Relaxed point defects in Fe2Si3 (P-3m1)

Each is one defect in a periodic cell, named by the atoms that it adds and removes. Nearby atoms may have rearranged, and its site needn't be the most stable one. Unless it was free, the lattice is the bulk crystal's, which may come from another functional.

In in place of one Fe atom (Fe27InSi42), relaxed in PBEsol:
70
Lattice="3.8077 0 -9.2695 7.6154 6.5951 0 1.9038 -9.8926 0" pbc="T T T"
Si 9.52 3.297 -9.211
Fe 7.625 -4.399 -8.571
Fe 11.447 -4.396 -8.568
Fe 5.699 -1.11 -8.571
Fe 9.516 -1.089 -8.574
Fe 7.603 2.216 -8.559
Fe 11.418 2.182 -8.568
In 5.706 -7.694 -8.406
Si 9.521 -5.5 -7.617
Si 3.803 -2.198 -7.619
Si 7.61 -2.199 -7.622
Si 9.527 1.107 -7.62
Si 5.718 -5.124 -7.541
Si 11.099 -2.384 -7.545
Si 6.025 0.909 -7.538
Si 3.751 -4.376 -6.271
Si 7.688 -4.375 -6.278
Si 5.693 -1.169 -6.274
Si 9.465 -1.048 -6.292
Si 7.661 2.238 -6.271
Si 9.535 5.434 -6.271
Si 5.712 -7.689 -6.022
Fe 7.609 -2.198 -5.353
Fe 5.718 -5.48 -5.327
Fe 3.805 -2.203 -5.326
Fe 11.416 -2.207 -5.342
Fe 5.714 1.09 -5.326
Fe 9.521 1.11 -5.342
Fe 7.624 4.394 -5.331
Si 3.808 -6.592 -4.607
Si 5.711 -3.296 -4.618
Si 9.519 -3.298 -4.615
Si 3.808 -0.003 -4.615
Si 7.615 -0.004 -4.614
Si 5.714 3.297 -4.609
Si 9.52 3.3 -4.593
Fe 9.516 -1.1 -3.972
Fe 3.803 -4.397 -3.916
Fe 7.623 -4.384 -3.933
Fe 1.905 -1.093 -3.915
Fe 5.718 -1.108 -3.916
Fe 7.622 2.188 -3.931
Fe 5.702 -7.695 -3.833
Si 3.814 -8.804 -2.962
Si 5.715 -5.485 -2.979
Si 3.808 -2.198 -2.984
Si 7.604 -2.203 -2.98
Si 5.707 1.094 -2.979
Si 9.522 1.11 -2.978
Si 7.619 4.391 -2.994
Si 9.517 -1.099 -1.774
Si 3.818 -4.362 -1.664
Si 7.626 -4.411 -1.681
Si 1.927 -1.127 -1.664
Si 5.677 -1.11 -1.665
Si 7.598 2.197 -1.68
Si 3.815 2.214 -1.631
Fe 1.904 -5.561 -0.657
Fe 5.777 -5.439 -0.724
Fe 3.807 -2.197 -0.707
Fe 7.671 -2.167 -0.658
Fe 5.642 1.127 -0.722
Fe 7.625 4.315 -0.74
Fe 1.839 1.132 -0.638
Si 3.929 -6.516 -0.292
Si 7.492 0.066 -0.305
Si 7.617 6.449 -0.302
Si 1.913 -3.298 -0.023
Si 5.707 -3.287 -0.019
Si 3.8 -0.008 -0.017

In in place of one Si atom (Fe28InSi41), relaxed in PBEsol:
70
Lattice="3.8077 0 -9.2695 7.6154 6.5951 0 1.9038 -9.8926 0" pbc="T T T"
Fe 5.71 -7.694 -8.775
Fe 7.617 -4.393 -8.572
Fe 11.417 -4.402 -8.571
Fe 5.711 -1.105 -8.572
Fe 9.515 -1.099 -8.574
Fe 7.622 2.195 -8.569
Fe 11.424 2.207 -8.571
Si 9.51 -5.506 -7.605
Si 5.711 -5.379 -7.635
Si 11.324 -2.257 -7.636
Si 3.803 -2.187 -7.606
Si 7.614 -2.199 -7.608
Si 5.813 1.039 -7.633
Si 9.532 1.098 -7.607
In 5.712 -7.693 -6.368
Si 3.803 -4.373 -6.29
Si 7.628 -4.385 -6.291
Si 5.715 -1.116 -6.29
Si 9.504 -1.094 -6.297
Si 7.638 2.191 -6.289
Si 9.503 5.48 -6.29
Fe 5.714 -5.398 -5.297
Fe 3.798 -2.18 -5.329
Fe 7.615 -2.199 -5.332
Fe 11.34 -2.248 -5.302
Fe 5.793 1.051 -5.298
Fe 9.541 1.1 -5.335
Fe 7.605 4.378 -5.331
Si 3.816 -6.594 -4.563
Si 5.708 -3.27 -4.623
Si 9.499 -3.318 -4.63
Si 3.804 0.005 -4.559
Si 7.639 -0.008 -4.629
Si 5.708 3.293 -4.557
Si 9.519 3.296 -4.642
Fe 5.714 -7.692 -3.868
Fe 3.802 -4.384 -3.926
Fe 7.624 -4.396 -3.923
Fe 1.897 -1.118 -3.926
Fe 5.707 -1.105 -3.923
Fe 9.512 -1.094 -3.938
Fe 7.626 2.201 -3.927
Si 3.814 -8.808 -2.969
Si 5.709 -5.489 -2.954
Si 3.804 -2.201 -2.965
Si 7.603 -2.206 -2.981
Si 5.719 1.098 -2.954
Si 9.519 1.117 -2.982
Si 7.618 4.394 -2.967
Si 3.805 -4.39 -1.659
Si 7.616 -4.397 -1.658
Si 1.904 -1.106 -1.659
Si 5.708 -1.103 -1.659
Si 9.517 -1.095 -1.722
Si 7.621 2.203 -1.659
Si 3.811 2.197 -1.64
Fe 1.907 -5.472 -0.722
Fe 5.712 -5.493 -0.69
Fe 3.807 -2.197 -0.694
Fe 7.595 -2.209 -0.723
Fe 1.919 1.083 -0.716
Fe 5.72 1.1 -0.691
Fe 7.611 4.397 -0.695
Si 3.82 -6.591 -0.022
Si 1.904 -3.291 -0.021
Si 5.705 -3.298 -0.018
Si 3.813 -0.003 -0.021
Si 7.608 0.008 -0.016
Si 5.711 3.297 -0.008
Si 7.611 6.581 -0.017
